Relaxed structures: Fm-3m Au(110) on Fd-3m ZnGa2O4(110)

4 cells of Au(110) on 1 of ZnGa2O4(110), with [1-10] along [1-10]; the film is strained by +1.2% and +1.2% in the plane and −1.5% along its normal. The learned potential PET-MAD placed the film on the substrate, for up to three pairs of terminations. DFT then relaxed up to 6 Å on each side of the interface, with the rest of the substrate held and the rest of the film rigid, and the same atoms of each slab alone.

The interface (32 Au, 28 Ga, 56 O and 14 Zn atoms), relaxed in r2SCAN+rVV10:
130
Lattice="5.8848 0 0 0 8.3223 0 0 0 46.08" pbc="T T F"
O 2.953 4.869 6.969
O 2.944 1.288 7.349
Ga 2.947 3.179 7.392
Zn 2.944 6.181 8.363
O 1.551 2.928 8.719
O 4.336 2.924 8.724
O 1.428 7.407 8.673
O 4.459 7.407 8.674
Ga 1.605 0.915 8.751
Ga 4.281 0.913 8.754
Zn 0 3.943 8.976
O 0.002 0.962 9.858
Ga 0.002 7.223 9.931
O 2.943 1.165 10.123
Ga 2.942 3.124 10.204
O 2.942 5.07 10.234
O 0.001 5.299 10.246
Zn 0 2.032 11.569
O 1.576 3.222 11.605
O 4.307 3.221 11.605
Ga 1.485 5.237 11.587
Ga 4.399 5.237 11.586
O 1.31 7.183 11.57
O 4.574 7.184 11.572
Zn 2.942 8.228 11.645
O 2.942 5.106 12.915
O 0 5.296 12.915
Ga 2.942 3.121 13.05
Ga 0 7.282 13.05
O 0 0.945 13.184
O 2.942 1.135 13.184
Ga 1.471 1.04 14.521
Ga 4.414 1.04 14.521
O 1.605 3.026 14.521
O 4.279 3.026 14.521
Zn 0 4.161 14.521
Zn 2.942 6.242 14.521
O 1.337 7.377 14.521
O 4.548 7.377 14.521
O 0 0.945 15.858
O 2.942 1.135 15.858
Ga 2.942 3.121 15.992
Ga 0 7.282 15.992
O 2.942 5.106 16.126
O 0 5.296 16.126
Zn 2.942 0 17.463
Zn 0 2.081 17.463
O 1.605 3.216 17.463
O 4.279 3.216 17.463
Ga 1.471 5.202 17.463
Ga 4.414 5.202 17.463
O 1.337 7.187 17.463
O 4.548 7.187 17.463
O 2.942 5.106 18.8
O 0 5.296 18.8
Ga 2.942 3.121 18.934
Ga 0 7.282 18.934
O 0 0.945 19.069
O 2.942 1.135 19.069
Ga 1.471 1.04 20.406
Ga 4.414 1.04 20.406
O 1.605 3.026 20.406
O 4.279 3.026 20.406
Zn 0 4.161 20.406
Zn 2.942 6.242 20.406
O 1.337 7.377 20.406
O 4.548 7.377 20.406
O 0 0.945 21.743
O 2.942 1.135 21.743
Ga 2.942 3.121 21.877
Ga 0 7.282 21.877
O 2.942 5.106 22.011
O 0 5.296 22.011
Zn 0.001 2.091 23.335
O 1.596 3.229 23.331
O 4.288 3.228 23.326
Ga 1.468 5.212 23.343
Ga 4.419 5.209 23.345
O 4.572 7.167 23.349
Zn 2.946 8.235 23.27
O 1.316 7.171 23.354
O 2.942 5.1 24.665
O 0.005 5.254 24.725
O 2.947 1.184 24.778
Ga 2.939 3.159 24.775
Ga 0.008 7.2 24.945
O 0.006 0.98 24.984
Ga 1.576 0.95 26.113
Ga 4.339 0.974 26.081
O 1.395 7.446 26.23
O 4.505 7.447 26.209
O 1.55 2.893 26.275
O 4.294 2.998 26.252
Zn 2.973 6.31 26.281
Zn 0.008 4.141 26.355
O 3.018 1.151 27.486
O 2.632 4.998 27.641
Ga 2.913 3.116 27.661
Au 0.746 5.313 28.578
Au 0.948 0.181 29.233
Au 3.899 0.136 29.332
Au 4.292 4.386 29.38
Au 2.412 2.538 30.264
Au 5.491 2.259 30.502
Au 2.431 6.451 30.607
Au 5.375 6.575 30.673
Au 0.938 4.426 31.926
Au 1.003 0.322 32.051
Au 3.907 0.303 32.092
Au 3.888 4.412 32.111
Au 2.411 2.378 33.395
Au 5.389 2.389 33.436
Au 2.404 6.523 33.457
Au 5.388 6.52 33.487
Au 0.95 0.302 34.91
Au 3.892 0.302 34.91
Au 0.95 4.463 34.91
Au 3.892 4.463 34.91
Au 2.422 2.381 36.289
Au 5.364 2.381 36.289
Au 2.422 6.542 36.289
Au 5.364 6.542 36.289
Au 0.95 0.298 37.877
Au 3.893 0.298 37.877
Au 0.95 4.459 37.877
Au 3.893 4.459 37.877
Au 2.422 2.379 39.082
Au 5.365 2.379 39.082
Au 2.422 6.54 39.082
Au 5.365 6.54 39.082

The slab of Fd-3m ZnGa2O4(110) alone (28 Ga, 56 O and 14 Zn atoms), relaxed in r2SCAN+rVV10:
98
Lattice="5.8848 0 0 0 8.3223 0 0 0 34.56" pbc="T T F"
O 2.953 4.869 6.784
O 2.944 1.288 7.164
Ga 2.947 3.179 7.207
Zn 2.944 6.181 8.178
O 1.551 2.928 8.534
O 4.336 2.924 8.539
O 1.428 7.407 8.488
O 4.459 7.407 8.489
Ga 1.605 0.915 8.566
Ga 4.281 0.913 8.569
Zn 0 3.943 8.791
O 0.002 0.962 9.673
Ga 0.002 7.223 9.746
O 2.943 1.165 9.938
Ga 2.942 3.124 10.019
O 2.942 5.07 10.049
O 0.001 5.299 10.061
Zn 0 2.032 11.384
O 1.576 3.222 11.42
O 4.307 3.221 11.42
Ga 1.485 5.237 11.402
Ga 4.399 5.237 11.401
O 1.31 7.183 11.386
O 4.574 7.184 11.387
Zn 2.942 8.228 11.46
O 2.942 5.106 12.73
O 0 5.296 12.73
Ga 2.942 3.121 12.865
Ga 0 7.282 12.865
O 0 0.945 12.999
O 2.942 1.135 12.999
Ga 1.471 1.04 14.336
Ga 4.414 1.04 14.336
O 1.605 3.026 14.336
O 4.279 3.026 14.336
Zn 0 4.161 14.336
Zn 2.942 6.242 14.336
O 1.337 7.377 14.336
O 4.548 7.377 14.336
O 0 0.945 15.673
O 2.942 1.135 15.673
Ga 2.942 3.121 15.807
Ga 0 7.282 15.807
O 2.942 5.106 15.941
O 0 5.296 15.941
Zn 2.942 0 17.278
Zn 0 2.081 17.278
O 1.605 3.216 17.278
O 4.279 3.216 17.278
Ga 1.471 5.202 17.278
Ga 4.414 5.202 17.278
O 1.337 7.187 17.278
O 4.548 7.187 17.278
O 2.942 5.106 18.615
O 0 5.296 18.615
Ga 2.942 3.121 18.75
Ga 0 7.282 18.75
O 0 0.945 18.884
O 2.942 1.135 18.884
Ga 1.471 1.04 20.221
Ga 4.414 1.04 20.221
O 1.605 3.026 20.221
O 4.279 3.026 20.221
Zn 0 4.161 20.221
Zn 2.942 6.242 20.221
O 1.337 7.377 20.221
O 4.548 7.377 20.221
O 0 0.945 21.558
O 2.942 1.135 21.558
Ga 2.942 3.121 21.692
Ga 0 7.282 21.692
O 2.942 5.106 21.826
O 0 5.296 21.826
O 1.579 3.221 23.136
O 4.306 3.221 23.136
Zn 2.942 8.236 23.103
Zn 0 2.035 23.173
Ga 1.484 5.237 23.154
Ga 4.4 5.237 23.154
O 1.312 7.184 23.167
O 4.573 7.184 23.167
Ga 2.942 3.124 24.538
O 2.942 5.075 24.506
O 0 5.301 24.492
O 2.942 1.164 24.624
Ga 0 7.228 24.807
O 0 0.964 24.885
Zn 0 3.939 25.758
Ga 1.605 0.914 25.993
Ga 4.279 0.914 25.993
O 1.555 2.933 26.019
O 4.33 2.933 26.019
O 1.431 7.406 26.056
O 4.454 7.406 26.056
Zn 2.942 6.174 26.37
Ga 2.943 3.183 27.349
O 2.942 1.292 27.399
O 2.945 4.872 27.771

The strained slab of Fm-3m Au(110) alone (32 Au atoms), relaxed in r2SCAN+rVV10:
32
Lattice="5.8848 0 0 0 8.3223 0 0 0 23.04" pbc="T T F"
Au 0.981 0.273 6.618
Au 3.92 0.274 6.617
Au 0.98 4.433 6.618
Au 3.923 4.433 6.618
Au 2.45 2.355 7.834
Au 5.393 2.353 7.83
Au 2.451 6.514 7.829
Au 5.393 6.516 7.828
Au 0.979 0.274 9.412
Au 3.922 0.277 9.411
Au 0.976 4.438 9.411
Au 3.918 4.438 9.411
Au 2.448 2.358 10.771
Au 5.391 2.358 10.77
Au 2.449 6.519 10.771
Au 5.391 6.519 10.771
Au 0.977 0.278 12.257
Au 3.92 0.278 12.257
Au 0.977 4.439 12.257
Au 3.92 4.439 12.257
Au 2.45 2.357 13.636
Au 5.392 2.357 13.636
Au 2.45 6.518 13.636
Au 5.392 6.518 13.636
Au 0.978 0.274 15.223
Au 3.92 0.274 15.223
Au 0.978 4.435 15.223
Au 3.92 4.435 15.223
Au 2.45 2.355 16.428
Au 5.392 2.355 16.428
Au 2.45 6.516 16.428
Au 5.392 6.516 16.428
